Relaxed point defects in Bi2GeS4 (R-3m)

Each is one defect in a periodic cell, named by the atoms that it adds and removes. Nearby atoms may have rearranged, and its site needn't be the most stable one. Unless it was free, the lattice is the bulk crystal's, which may come from another functional.

One interstitial Zn atom (Bi14Ge7S28Zn), relaxed in r2SCAN+rVV10:
50
Lattice="-9.8986 3.429 0 -1.9797 10.287 0 0 -4.572 -12.516" pbc="T T T"
Ge -7.872 2.246 -12.456
Ge -5.913 -1.241 -12.436
Ge -9.792 -1.071 -12.435
Ge -6.06 5.674 -12.448
Ge -10.005 5.766 -12.435
Zn -1.969 -1.138 -11.514
S -7.97 0.006 -10.889
S -3.948 -0.03 -10.874
S -9.884 3.415 -10.9
S -5.967 3.415 -10.898
S -1.943 3.384 -10.919
S -7.903 6.877 -10.9
S -3.969 6.883 -10.868
Bi -5.94 1.151 -9.015
Bi -1.971 1.173 -8.96
Bi -7.912 4.546 -9.004
Bi -3.983 4.582 -9.021
Bi -9.903 8 -9.02
Bi -9.882 1.128 -8.947
Bi -5.97 7.996 -8.944
S -1.982 -1.126 -7.499
S -7.887 2.293 -7.504
S -3.974 2.294 -7.538
S -9.856 5.729 -7.53
S -5.919 5.67 -7.507
S -1.989 5.697 -7.527
S -7.946 9.162 -7.511
S -1.971 3.45 -5.153
S -3.981 -0.009 -4.861
S -5.893 3.356 -4.886
S -9.872 3.5 -4.907
S -7.909 6.861 -4.869
S -3.974 6.87 -4.858
S -9.979 10.276 -4.894
Bi -1.961 1.225 -3.571
Bi -9.949 7.98 -3.559
Bi -3.904 4.551 -3.541
Bi -5.961 1.091 -3.374
Bi -7.852 4.581 -3.396
Bi -2.007 8.071 -3.38
Bi -5.93 8.007 -3.282
S -9.669 5.545 -1.462
S -5.861 5.705 -1.5
S -2.004 6.009 -1.463
S -7.951 9.079 -1.465
S -4.004 9.183 -1.481
S -4.219 2.14 -1.411
S -7.933 2.309 -1.427
Ge -1.995 3.407 -1.355
Ge -3.927 6.959 0

One interstitial Zn atom (Bi14Ge7S28Zn, charge +1, atomic moments summing to 0.6 μB), relaxed in r2SCAN+rVV10:
50
Lattice="-9.8986 3.429 0 -1.9797 10.287 0 0 -4.572 -12.516" pbc="T T T"
Ge -9.81 -1.124 -12.453
Ge -7.851 2.271 -12.481
Ge -6.011 5.655 -12.47
Ge -5.945 -1.204 -12.426
Ge -9.956 5.784 -12.429
Zn -1.97 -1.155 -11.278
S -5.964 3.45 -10.965
S -7.915 -0.005 -10.944
S -3.969 -0.036 -10.854
S -9.88 3.434 -10.864
S -1.943 3.418 -10.942
S -3.957 6.843 -10.856
S -7.927 6.87 -10.95
Bi -5.92 1.146 -8.998
Bi -7.917 4.555 -8.991
Bi -3.973 4.582 -8.987
Bi -9.902 8.005 -9.045
Bi -9.852 1.11 -8.922
Bi -1.969 1.203 -8.934
Bi -5.984 7.981 -8.915
S -1.969 -1.134 -7.521
S -7.882 2.298 -7.5
S -3.972 2.298 -7.503
S -5.924 5.673 -7.49
S -1.972 5.679 -7.509
S -9.855 5.751 -7.52
S -7.948 9.178 -7.515
S -1.987 3.421 -4.997
S -3.988 -0.022 -4.905
S -5.939 3.384 -4.926
S -9.891 3.46 -4.941
S -7.916 6.861 -4.892
S -3.985 6.882 -4.909
S -9.937 10.279 -4.912
Bi -1.979 1.13 -3.54
Bi -3.984 4.591 -3.535
Bi -9.897 8 -3.514
Bi -5.945 1.12 -3.424
Bi -7.897 4.573 -3.437
Bi -1.997 8.031 -3.435
Bi -5.945 8.003 -3.333
S -4.064 2.249 -1.533
S -9.781 5.579 -1.535
S -5.92 5.735 -1.494
S -2.039 5.891 -1.546
S -7.921 9.115 -1.48
S -3.994 9.134 -1.471
S -7.932 2.292 -1.441
Ge -1.967 3.443 -1.105
Ge -3.974 6.956 -0.025

One interstitial Co atom (Bi14CoGe7S28, charge +3, atomic moments summing to 2 μB), relaxed in r2SCAN+rVV10:
50
Lattice="-9.8986 3.429 0 -1.9797 10.287 0 0 -4.572 -12.516" pbc="T T T"
Ge -5.941 5.656 -12.478
Ge -4.03 2.243 -12.38
Ge -7.971 2.225 -12.326
S -5.929 3.377 -11.05
S -4.006 0.126 -11.043
S -9.757 3.463 -11.002
S -7.921 6.706 -11.025
S -3.914 6.726 -11.048
S -8.04 0.137 -10.911
S -2.094 3.371 -10.822
Bi -5.968 8.014 -9.432
Bi -5.96 1.148 -9.054
Bi -3.912 4.556 -9.082
Bi -9.917 7.93 -9.133
Bi -9.879 1.097 -9.003
Bi -2.053 1.148 -9.047
Bi -7.954 4.599 -9.022
S -7.819 9.054 -7.708
S -2.237 -1.264 -7.562
S -7.935 2.268 -7.562
S -3.942 2.259 -7.574
S -9.913 5.732 -7.6
S -1.938 5.674 -7.614
S -5.938 5.997 -7.64
Co -5.93 7.992 -6.264
S -5.96 3.412 -4.96
S -1.965 3.395 -4.976
S -7.657 6.959 -4.978
S -3.96 -0.302 -4.9
S -9.887 3.386 -4.949
S -9.919 10.283 -4.933
S -4.07 6.932 -4.842
Bi -1.942 1.085 -3.52
Bi -7.852 4.53 -3.493
Bi -3.94 4.525 -3.489
Bi -9.906 8.011 -3.538
Bi -5.99 1.121 -3.447
Bi -1.958 8.038 -3.417
Bi -5.903 7.958 -3.111
S -7.817 2.315 -1.724
S -1.864 5.558 -1.621
S -3.962 2.353 -1.513
S -10.038 5.648 -1.529
S -5.893 5.558 -1.508
S -8.004 9.212 -1.502
S -3.908 9.221 -1.515
Ge -5.83 3.459 -0.178
Ge -1.963 3.451 -0.234
Ge -0.151 0.135 -0.035
Ge -9.759 10.095 -0.004

One interstitial Co atom (Bi14CoGe7S28, charge +1, atomic moments summing to 2 μB), loosely relaxed in r2SCAN+rVV10:
50
Lattice="-9.8986 3.429 0 -1.9797 10.287 0 0 -4.572 -12.516" pbc="T T T"
Ge -9.759 5.595 -12.492
Ge -7.955 2.225 -12.357
Ge -3.947 2.262 -12.335
S -7.967 0.111 -10.965
S -3.96 0.141 -11.007
S -9.809 3.449 -11.022
S -5.92 3.387 -10.992
S -7.939 6.754 -11.012
S -3.909 6.766 -11.017
S -2.048 3.387 -10.881
Bi -5.936 8.021 -9.293
Bi -5.931 1.157 -9.053
Bi -3.922 4.578 -9.079
Bi -9.889 7.954 -9.092
Bi -9.903 1.13 -9.043
Bi -2.031 1.143 -9.049
Bi -7.932 4.604 -9.039
S -2.109 -1.227 -7.593
S -7.926 2.278 -7.594
S -3.937 2.281 -7.576
S -1.929 5.715 -7.616
S -9.895 5.751 -7.595
S -5.934 5.889 -7.632
S -7.815 9.072 -7.63
Co -5.936 8 -6.261
S -3.962 -0.171 -4.896
S -9.903 3.395 -4.932
S -5.96 3.439 -4.949
S -1.97 3.444 -4.933
S -7.79 6.945 -4.934
S -4.06 6.933 -4.898
S -9.952 10.291 -4.911
Bi -5.977 1.14 -3.451
Bi -1.964 1.114 -3.489
Bi -7.868 4.579 -3.478
Bi -3.966 4.564 -3.472
Bi -9.893 8.018 -3.484
Bi -1.989 8.054 -3.433
Bi -5.941 7.985 -3.234
S -7.846 2.33 -1.646
S -1.93 5.611 -1.559
S -3.98 2.329 -1.534
S -5.936 5.577 -1.519
S -9.988 5.699 -1.505
S -7.963 9.244 -1.507
S -3.944 9.256 -1.511
Ge -5.949 3.456 -0.191
Ge -1.941 3.498 -0.164
Ge -0.139 0.133 -0.03
Ge -5.945 10.289 -0.01

One interstitial Co atom (Bi14CoGe7S28, charge -1), loosely relaxed in r2SCAN+rVV10:
50
Lattice="-9.8986 3.429 0 -1.9797 10.287 0 0 -4.572 -12.516" pbc="T T T"
Ge -5.761 -1.244 -12.463
Ge -7.786 2.235 -12.463
Ge -3.922 2.334 -12.505
Ge -5.921 5.875 -12.504
Co -3.335 -1.944 -11.913
S -7.977 0.034 -10.958
S -5.986 3.343 -10.961
S -2.047 3.424 -11.017
S -9.877 3.456 -11.022
S -8.032 6.823 -11.009
S -3.95 6.843 -10.965
S -3.954 -0.019 -10.938
Bi -9.928 1.134 -9.136
Bi -5.98 1.124 -9.09
Bi -1.981 1.124 -9.106
Bi -4.007 4.532 -9.089
Bi -9.94 7.997 -9.066
Bi -5.946 8.005 -9.076
Bi -7.932 4.544 -9.034
S -2.011 -1.126 -7.621
S -7.922 2.255 -7.592
S -3.951 2.27 -7.621
S -5.971 5.638 -7.588
S -9.903 5.738 -7.573
S -2.042 5.732 -7.625
S -8.015 9.125 -7.596
S -3.991 -0.038 -4.891
S -9.939 3.434 -4.909
S -5.975 3.381 -4.891
S -2.06 3.415 -4.914
S -7.955 6.847 -4.882
S -4.06 6.811 -4.886
S -9.937 10.247 -4.894
Bi -2.001 1.129 -3.455
Bi -5.984 1.1 -3.397
Bi -7.912 4.557 -3.405
Bi -3.994 4.562 -3.424
Bi -9.904 7.999 -3.441
Bi -5.956 7.984 -3.368
Bi -2.002 8.013 -3.394
S -7.998 2.217 -1.564
S -4.028 2.228 -1.491
S -9.872 5.618 -1.521
S -5.965 5.712 -1.519
S -2.046 5.799 -1.538
S -8.041 9.118 -1.544
S -3.97 9.157 -1.507
Ge -1.554 3.672 -0.182
Ge -9.901 3.455 -0.024
Ge -9.862 10.343 -0.014

One interstitial Co atom (Bi14CoGe7S28, atomic moments summing to 1.1 μB), loosely relaxed in r2SCAN+rVV10:
50
Lattice="-9.8986 3.429 0 -1.9797 10.287 0 0 -4.572 -12.516" pbc="T T T"
Ge -5.87 -1.202 -12.497
Ge -7.791 2.238 -12.49
Co -3.295 -1.909 -11.765
S -9.87 3.454 -11.052
S -7.975 0.01 -10.993
S -5.983 3.356 -10.973
S -2.042 3.428 -11.02
S -3.963 6.753 -10.981
S -7.957 6.864 -11.015
S -4.034 0.026 -10.948
Bi -9.932 1.133 -9.129
Bi -6.01 1.124 -9.082
Bi -1.989 1.134 -9.106
Bi -4.01 4.494 -9.082
Bi -7.935 4.553 -9.052
Bi -9.947 7.992 -9.091
Bi -5.983 7.987 -8.947
S -1.981 -1.123 -7.604
S -3.97 2.224 -7.613
S -7.968 2.274 -7.607
S -5.978 5.614 -7.567
S -9.927 5.727 -7.604
S -2.037 5.726 -7.647
S -8.04 9.138 -7.569
S -3.978 -0.032 -4.893
S -9.948 3.429 -4.897
S -5.956 3.401 -4.887
S -2.039 3.421 -4.912
S -7.953 6.841 -4.903
S -4.02 6.807 -4.888
S -9.936 10.269 -4.91
Bi -9.897 7.996 -3.469
Bi -5.983 1.101 -3.418
Bi -1.995 1.129 -3.44
Bi -7.907 4.568 -3.416
Bi -3.975 4.566 -3.42
Bi -5.946 7.989 -3.396
Bi -2 8.021 -3.41
S -7.96 2.227 -1.554
S -9.878 5.662 -1.51
S -5.972 5.708 -1.527
S -2.008 5.785 -1.511
S -8 9.13 -1.539
S -3.987 9.151 -1.526
S -4.036 2.215 -1.442
Ge -1.52 3.7 -0.179
Ge -0.008 0.023 -0.024
Ge -3.908 6.905 0
Ge -5.957 10.335 -0.018
Ge -9.829 10.362 -0.029

One interstitial Co atom (Bi14CoGe7S28, charge +2, atomic moments summing to 2.8 μB), loosely relaxed in r2SCAN+rVV10:
50
Lattice="-9.8986 3.429 0 -1.9797 10.287 0 0 -4.572 -12.516" pbc="T T T"
Ge -9.807 5.592 -12.506
Ge -7.967 2.229 -12.356
Ge -3.976 2.265 -12.361
S -7.973 0.1 -10.97
S -3.978 0.131 -11.034
S -5.921 3.379 -10.997
S -9.814 3.456 -11.009
S -7.952 6.76 -11.039
S -3.897 6.762 -11.032
S -2.028 3.407 -10.861
Bi -5.963 8.007 -9.419
Bi -9.877 1.104 -9.051
Bi -5.937 1.175 -9.06
Bi -2.047 1.157 -9.053
Bi -7.941 4.607 -9.054
Bi -3.92 4.578 -9.084
Bi -9.885 7.947 -9.097
S -5.928 5.921 -7.668
S -7.765 9.069 -7.659
S -2.137 -1.246 -7.63
S -7.928 2.297 -7.598
S -3.953 2.286 -7.582
S -9.904 5.734 -7.597
S -1.928 5.701 -7.612
Co -5.936 8.003 -6.262
S -3.97 -0.2 -4.858
S -9.892 3.414 -4.929
S -5.945 3.432 -4.945
S -1.97 3.422 -4.928
S -4.112 6.938 -4.865
S -7.759 6.966 -4.897
S -9.951 10.307 -4.913
Bi -1.955 1.11 -3.472
Bi -3.962 4.543 -3.466
Bi -7.85 4.563 -3.474
Bi -9.917 8.045 -3.477
Bi -5.979 1.141 -3.441
Bi -1.994 8.061 -3.428
Bi -5.915 8 -3.106
S -7.87 2.314 -1.665
S -1.925 5.62 -1.557
S -3.976 2.341 -1.531
S -5.919 5.59 -1.493
S -9.982 5.693 -1.518
S -7.981 9.244 -1.494
S -3.927 9.247 -1.486
Ge -5.92 3.453 -0.167
Ge -1.932 3.491 -0.171
Ge -0.092 0.13 -0.021
Ge -5.94 10.287 -0.004

One interstitial N atom (Bi14Ge7NS28, charge -3), loosely relaxed in r2SCAN+rVV10:
50
Lattice="-9.8986 3.429 0 -1.9797 10.287 0 0 -4.572 -12.516" pbc="T T T"
Ge -2.433 -1.343 -12.268
Ge -5.518 -1.314 -12.232
Ge -5.952 6.208 -12.19
N -3.972 -2.247 -11.479
S -3.993 0.479 -11.102
S -1.957 3.444 -11.055
S -3.625 6.593 -10.996
S -7.916 -0.044 -10.907
S -9.872 3.347 -10.886
S -5.936 3.451 -10.914
S -8.247 6.59 -10.9
Bi -9.854 1.09 -9.125
Bi -1.943 1.138 -9.112
Bi -5.974 1.181 -9.119
Bi -7.998 4.469 -9.087
Bi -3.961 4.495 -9.07
Bi -5.986 7.912 -9.074
Bi -9.968 8.001 -9.075
S -1.997 -1.126 -7.691
S -7.938 9.122 -7.653
S -7.916 2.197 -7.556
S -3.941 2.228 -7.6
S -5.917 5.61 -7.609
S -9.921 5.692 -7.569
S -1.998 5.699 -7.558
S -3.909 0.028 -4.966
S -2.005 3.5 -4.98
S -4.023 6.949 -4.957
S -5.968 3.377 -4.945
S -9.826 3.495 -4.946
S -9.868 10.227 -4.923
S -7.907 6.833 -4.846
Bi -5.935 1.138 -3.486
Bi -1.947 1.168 -3.515
Bi -3.958 4.628 -3.531
Bi -7.906 4.566 -3.369
Bi -9.918 8.017 -3.373
Bi -1.978 8.023 -3.397
Bi -5.911 8.051 -3.384
S -3.918 2.382 -1.802
S -3.837 9.284 -1.674
S -2.081 5.812 -1.646
S -5.929 5.865 -1.571
S -9.863 12.386 -1.588
S -9.775 5.692 -1.543
S -8.017 9.069 -1.532
Ge -7.95 6.856 -0.136
Ge -9.98 10.227 -0.08
Ge -4.038 7.042 -0.04
Ge -11.765 13.668 -0.009

One interstitial N atom (Bi14Ge7NS28, charge -1), loosely relaxed in r2SCAN+rVV10:
50
Lattice="-9.8986 3.429 0 -1.9797 10.287 0 0 -4.572 -12.516" pbc="T T T"
Ge -1.918 -1.26 -12.507
Ge -5.974 -1.008 -12.468
Ge -3.957 2.24 -12.457
Ge -7.829 2.229 -12.426
Ge -5.865 5.913 -12.449
S -7.785 0.022 -11.055
S -5.938 3.302 -11.083
S -2.112 3.325 -11.081
S -7.678 6.817 -11.058
S -3.988 0.028 -11.028
S -9.835 3.385 -11.026
S -4.004 6.911 -10.996
Bi -9.892 7.885 -9.288
Bi -3.86 4.455 -9.226
Bi -5.949 1.104 -9.089
Bi -1.954 1.102 -9.133
Bi -7.843 4.578 -9.107
Bi -5.97 7.953 -9.07
Bi -9.914 1.102 -8.704
N -1.903 5.146 -8.488
S -3.895 2.239 -7.656
S -9.849 5.682 -7.691
S -8.074 9.083 -7.67
S -2.009 -1.054 -7.552
S -7.839 2.369 -7.56
S -5.935 5.742 -7.622
S -2.123 6.049 -7.057
S -4.014 -0.04 -4.85
S -9.872 3.383 -4.914
S -5.888 3.416 -4.872
S -2 3.44 -4.922
S -7.886 6.872 -4.894
S -4.057 6.891 -4.789
S -9.794 10.3 -4.83
Bi -1.952 1.134 -3.436
Bi -7.893 4.545 -3.431
Bi -3.942 4.563 -3.406
Bi -9.875 7.996 -3.428
Bi -5.976 7.996 -3.355
Bi -1.951 8.023 -3.356
Bi -5.922 1.125 -3.333
S -3.826 9.164 -1.565
S -7.986 2.335 -1.531
S -3.835 2.256 -1.513
S -9.935 5.641 -1.529
S -5.982 5.651 -1.534
S -1.893 5.681 -1.503
S -8.03 9.143 -1.499
Ge -1.998 10.234 -0.154
Ge -9.891 10.014 -0.06

One interstitial N atom (Bi14Ge7NS28, charge +1), loosely relaxed in r2SCAN+rVV10:
50
Lattice="-9.8986 3.429 0 -1.9797 10.287 0 0 -4.572 -12.516" pbc="T T T"
Ge -4.016 2.327 -12.471
Ge -9.894 5.836 -12.474
Ge -1.901 -0.962 -12.373
S -3.88 6.412 -11.296
S -8.005 -0.032 -11.067
S -5.967 3.415 -11.066
S -1.998 3.463 -11.053
N -2.066 -2.272 -10.955
S -3.944 0.123 -11.047
S -10.02 3.562 -11.038
S -7.991 6.883 -11.026
Bi -9.991 1.247 -9.183
Bi -5.942 8.153 -9.221
Bi -6.012 1.189 -9.088
Bi -2.013 1.212 -9.087
Bi -7.928 4.656 -9.081
Bi -9.951 8.049 -9.128
Bi -3.983 4.54 -8.973
S -8.005 2.313 -7.668
S -5.974 5.786 -7.66
S -7.939 9.182 -7.677
S -2.014 -1.1 -7.64
S -4.064 2.273 -7.562
S -9.904 5.74 -7.626
S -2.034 5.772 -7.637
S -3.971 -0.044 -4.932
S -9.957 3.313 -4.881
S -2.096 3.384 -4.893
S -6.069 3.462 -4.858
S -8.031 6.767 -4.935
S -3.941 6.791 -4.89
S -9.923 10.254 -4.88
Bi -5.979 7.97 -3.462
Bi -5.965 1.109 -3.432
Bi -2.076 1.093 -3.417
Bi -3.975 4.53 -3.371
Bi -7.969 4.552 -3.433
Bi -9.942 7.957 -3.441
Bi -2.029 7.969 -3.445
S -7.76 2.21 -1.556
S -7.972 9.054 -1.603
S -4.122 9.076 -1.609
S -6.058 5.725 -1.516
S -3.904 2.285 -1.41
S -2.05 5.532 -1.393
S -10.198 5.822 -1.263
Ge -5.964 10.196 -0.154
Ge -5.982 3.362 -0.068
Ge -9.778 3.539 -0.067
Ge -7.841 6.906 -0.059

One interstitial N atom (Bi14Ge7NS28, charge +3), loosely relaxed in r2SCAN+rVV10:
50
Lattice="-9.8986 3.429 0 -1.9797 10.287 0 0 -4.572 -12.516" pbc="T T T"
Ge -1.419 -1.02 -12.503
Ge -7.694 2.256 -12.46
Ge -6.029 -1.127 -12.421
Ge -9.9 5.898 -12.4
Ge -4.094 2.221 -12.347
S -4.217 6.528 -11.472
N -2.235 -2.175 -11.212
S -9.918 3.495 -11.05
S -8.009 6.913 -11.052
S -7.924 0 -11.039
S -5.945 3.403 -11.039
S -1.981 3.421 -11
S -4.169 0.179 -10.914
Bi -6.002 1.183 -9.09
Bi -2.034 1.182 -9.055
Bi -9.952 8.032 -9.084
Bi -5.985 8.118 -9.119
Bi -9.978 1.227 -9.033
Bi -4.004 4.567 -8.973
Bi -7.932 4.651 -9.012
S -2.055 -1.123 -7.588
S -3.996 2.338 -7.573
S -8.102 2.353 -7.615
S -9.932 5.751 -7.608
S -5.995 5.76 -7.59
S -2.026 5.77 -7.603
S -7.912 9.162 -7.645
S -4.02 0.003 -4.959
S -9.946 3.252 -4.873
S -6.017 3.461 -4.921
S -1.992 3.475 -4.908
S -8.026 6.812 -4.94
S -3.99 6.769 -4.911
S -10.004 10.233 -4.894
Bi -5.961 1.129 -3.465
Bi -2.065 1.1 -3.493
Bi -7.918 4.532 -3.463
Bi -2.002 7.945 -3.465
Bi -9.947 7.95 -3.467
Bi -5.988 7.96 -3.503
Bi -3.99 4.552 -3.442
S -4.019 2.118 -1.561
S -4.124 9.206 -1.572
S -7.941 2.302 -1.535
S -6.014 5.745 -1.545
S -10.048 5.701 -1.376
S -7.756 9.255 -1.44
S -2.074 5.286 -1.26
Ge -5.904 10.348 -0.522
Ge -11.782 13.631 -0.09

One interstitial N atom (Bi14Ge7NS28, charge -2, atomic moments summing to 0.7 μB), loosely relaxed in r2SCAN+rVV10:
50
Lattice="-9.8986 3.429 0 -1.9797 10.287 0 0 -4.572 -12.516" pbc="T T T"
Ge -9.773 -1.175 -12.481
Ge -2.444 -1.311 -12.259
Ge -5.512 -1.262 -12.217
Ge -5.974 6.298 -12.173
N -3.985 -2.157 -11.412
S -3.982 0.573 -11.244
S -1.975 3.436 -11.06
S -5.874 3.461 -10.993
S -8.267 6.587 -10.952
S -3.624 6.616 -11.007
S -7.921 -0.09 -10.891
S -9.865 3.338 -10.895
Bi -9.839 1.082 -9.124
Bi -5.965 1.199 -9.13
Bi -1.932 1.153 -9.125
Bi -7.987 4.461 -9.098
Bi -3.952 4.494 -9.069
Bi -9.963 8.001 -9.089
Bi -5.962 7.877 -9.016
S -1.99 -1.124 -7.695
S -7.923 9.14 -7.672
S -7.893 2.191 -7.573
S -3.935 2.219 -7.626
S -9.898 5.644 -7.596
S -5.92 5.554 -7.584
S -1.987 5.681 -7.568
S -3.889 0.039 -4.968
S -2 3.449 -4.969
S -4.032 6.917 -4.965
S -5.975 3.331 -4.933
S -9.799 3.508 -4.912
S -9.879 10.172 -4.893
S -7.942 6.836 -4.835
Bi -5.945 1.125 -3.478
Bi -1.96 1.17 -3.502
Bi -3.964 4.623 -3.536
Bi -7.914 4.561 -3.377
Bi -5.918 8.046 -3.427
Bi -1.972 8 -3.383
Bi -9.93 7.995 -3.339
S -3.922 2.362 -1.769
S -2.133 5.828 -1.659
S -3.876 9.217 -1.623
S -9.872 12.378 -1.599
S -9.76 5.634 -1.521
S -5.85 5.935 -1.539
S -8.038 9.038 -1.514
Ge -7.973 6.916 -0.135
Ge -4.093 7.092 -0.098
Ge -9.987 10.244 -0.061

One interstitial N atom (Bi14Ge7NS28, atomic moments summing to 0.7 μB), relaxed in r2SCAN+rVV10:
50
Lattice="-9.8986 3.429 0 -1.9797 10.287 0 0 -4.572 -12.516" pbc="T T T"
Ge -7.856 2.158 -12.497
Ge -3.94 2.315 -12.5
Ge -1.999 -1.081 -12.085
S -4.054 6.334 -11.369
S -7.8 6.872 -11.072
S -7.987 0.067 -11.018
S -3.965 0.105 -10.98
S -2.012 3.343 -11.025
S -6.01 3.381 -11.019
S -9.966 3.525 -10.981
N -2.026 -2.468 -10.627
Bi -9.975 1.242 -9.102
Bi -6.016 1.177 -9.088
Bi -4.014 4.478 -9.11
Bi -7.919 4.622 -9.086
Bi -9.929 8.055 -9.135
Bi -5.906 8.103 -9.076
Bi -2.002 1.214 -9.02
S -2.016 5.721 -7.714
S -5.907 5.755 -7.66
S -4.019 2.264 -7.568
S -7.948 2.379 -7.602
S -9.884 5.821 -7.621
S -8.017 9.192 -7.627
S -1.98 -1.094 -7.543
S -3.981 -0.043 -4.907
S -5.937 3.442 -4.937
S -2.05 3.443 -4.915
S -9.965 3.513 -4.931
S -4.009 6.792 -4.902
S -7.956 6.906 -4.912
S -9.966 10.213 -4.925
Bi -5.975 1.135 -3.47
Bi -7.965 4.584 -3.458
Bi -2.036 7.994 -3.461
Bi -2.007 1.143 -3.434
Bi -4.007 4.544 -3.446
Bi -9.955 8.02 -3.428
Bi -5.997 7.996 -3.433
S -7.907 2.299 -1.59
S -1.987 5.885 -1.567
S -3.915 9.147 -1.567
S -8.005 9.151 -1.603
S -4.123 2.191 -1.495
S -9.889 5.583 -1.528
S -6.006 5.701 -1.505
Ge -0.025 0.023 -0.26
Ge -5.972 3.391 -0.078
Ge -10.078 10.279 -0.053
Ge -6.231 10.34 -0.135

One interstitial N atom (Bi14Ge7NS28, charge +2, atomic moments summing to 0.7 μB), loosely relaxed in r2SCAN+rVV10:
50
Lattice="-9.8986 3.429 0 -1.9797 10.287 0 0 -4.572 -12.516" pbc="T T T"
Ge -9.889 -1.109 -12.51
Ge -3.91 2.158 -12.46
S -7.94 0.056 -11.058
S -3.946 6.867 -11.062
S -3.951 0.073 -11.046
S -1.997 3.437 -11.044
S -5.926 3.454 -11.033
S -9.877 3.295 -10.903
S -7.985 6.93 -10.935
Bi -4.021 4.541 -9.282
Bi -9.891 1.226 -9.208
Bi -9.82 7.955 -9.233
Bi -5.945 1.134 -9.067
Bi -1.971 1.163 -9.077
Bi -7.907 4.585 -9.077
Bi -5.911 8.003 -9.052
N -2.079 5.55 -8.115
S -3.966 2.334 -7.662
S -1.946 -1.118 -7.626
S -7.939 2.294 -7.632
S -5.886 5.741 -7.641
S -9.886 5.787 -7.641
S -7.93 9.131 -7.635
S -2.239 5.468 -6.585
S -3.962 -0.033 -4.886
S -9.909 3.408 -4.905
S -1.979 3.443 -4.918
S -5.928 3.471 -4.917
S -7.931 6.864 -4.907
S -3.999 6.93 -4.862
S -9.871 10.323 -4.856
Bi -7.901 4.591 -3.488
Bi -1.946 1.068 -3.42
Bi -5.892 1.175 -3.425
Bi -3.976 4.587 -3.391
Bi -9.866 8.01 -3.387
Bi -5.984 8.014 -3.387
Bi -1.943 7.988 -3.41
S -7.913 2.226 -1.479
S -3.96 2.356 -1.507
S -9.907 5.725 -1.494
S -5.962 5.673 -1.516
S -1.957 5.725 -1.492
S -7.948 9.205 -1.535
S -4.025 9.273 -1.547
Ge -5.837 10.223 -0.06
Ge -9.88 10.403 -0.115
Ge -5.866 3.447 -0.035
Ge -1.957 3.413 -0.038
Ge -7.918 6.727 -0.012

One interstitial C atom (Bi14CGe7S28, charge +2), loosely relaxed in r2SCAN+rVV10:
50
Lattice="-9.8986 3.429 0 -1.9797 10.287 0 0 -4.572 -12.516" pbc="T T T"
Ge -2.017 -1.151 -12.458
Ge -3.868 2.196 -12.503
S -7.935 0.063 -11.053
S -3.926 0.014 -11.04
S -9.952 3.431 -10.969
S -1.978 3.406 -11.035
S -5.915 3.501 -10.985
S -7.927 6.875 -10.986
S -3.995 6.93 -11.046
Bi -9.918 1.231 -9.289
Bi -4.024 4.556 -9.286
Bi -9.828 7.964 -9.305
Bi -5.957 1.14 -9.06
Bi -1.985 1.166 -9.068
Bi -7.91 4.58 -9.06
Bi -5.918 8.011 -9.041
C -1.95 5.721 -8.222
S -7.966 2.267 -7.657
S -3.987 2.391 -7.664
S -9.893 5.828 -7.664
S -7.974 9.144 -7.652
S -1.935 -1.136 -7.631
S -5.885 5.713 -7.638
S -1.976 5.68 -6.666
S -3.975 -0.008 -4.88
S -9.928 3.416 -4.904
S -5.922 3.434 -4.9
S -7.946 6.867 -4.895
S -9.893 10.288 -4.851
S -1.994 3.389 -4.822
S -4.033 6.906 -4.847
Bi -7.915 4.559 -3.466
Bi -5.898 1.15 -3.404
Bi -1.957 1.062 -3.412
Bi -3.975 4.556 -3.396
Bi -9.874 7.967 -3.379
Bi -5.977 8 -3.383
Bi -1.98 7.988 -3.39
S -7.957 2.269 -1.48
S -4.021 2.34 -1.499
S -9.851 5.698 -1.485
S -5.992 5.702 -1.493
S -1.98 5.76 -1.474
S -7.938 9.202 -1.475
S -3.99 9.174 -1.496
Ge -9.841 3.42 -0.052
Ge -7.901 6.674 -0.073
Ge -9.901 10.279 -0.072
Ge -5.852 3.399 -0.038
Ge -5.904 10.207 -0.013

One interstitial C atom (Bi14CGe7S28, charge +4), loosely relaxed in r2SCAN+rVV10:
50
Lattice="-9.8986 3.429 0 -1.9797 10.287 0 0 -4.572 -12.516" pbc="T T T"
Ge -9.919 -0.99 -12.465
Ge -4.074 2.515 -12.483
Ge -5.91 -0.987 -12.428
Ge -9.694 5.595 -12.429
Ge -5.899 5.747 -12.367
S -5.844 3.526 -11.081
S -7.899 6.816 -11.061
S -3.995 6.892 -11.077
S -4.055 -0.058 -10.981
S -7.917 0.005 -11.05
S -9.805 3.559 -10.958
S -2.045 3.527 -10.913
Bi -5.964 8.19 -9.175
Bi -5.973 1.241 -9.062
Bi -2.009 1.2 -9.09
Bi -3.785 4.544 -9.143
Bi -8.075 4.566 -9.101
Bi -9.855 8.049 -9.093
Bi -9.921 1.141 -9.03
S -2.027 -1.107 -7.654
S -7.991 2.314 -7.604
S -3.951 2.331 -7.62
S -9.929 5.736 -7.626
S -1.907 5.73 -7.609
S -7.886 9.265 -7.637
S -5.918 5.734 -7.453
C -5.939 6.496 -5.928
S -7.454 6.931 -5.266
S -4.429 6.829 -5.187
S -9.876 3.449 -4.955
S -3.936 0.008 -4.852
S -5.953 3.366 -4.886
S -2.053 3.45 -4.917
S -9.898 10.312 -4.889
Bi -1.939 1.196 -3.496
Bi -7.887 4.508 -3.466
Bi -5.925 1.109 -3.432
Bi -3.988 4.468 -3.359
Bi -10.018 8.092 -3.39
Bi -1.878 8.12 -3.394
Bi -5.926 8.148 -3.18
S -8.072 2.403 -1.751
S -1.84 5.634 -1.704
S -3.89 2.416 -1.582
S -5.987 5.72 -1.468
S -8.002 9.136 -1.511
S -3.95 9.118 -1.502
S -9.904 5.738 -1.445
Ge -1.975 3.346 -0.128
Ge -7.93 6.78 -0.049
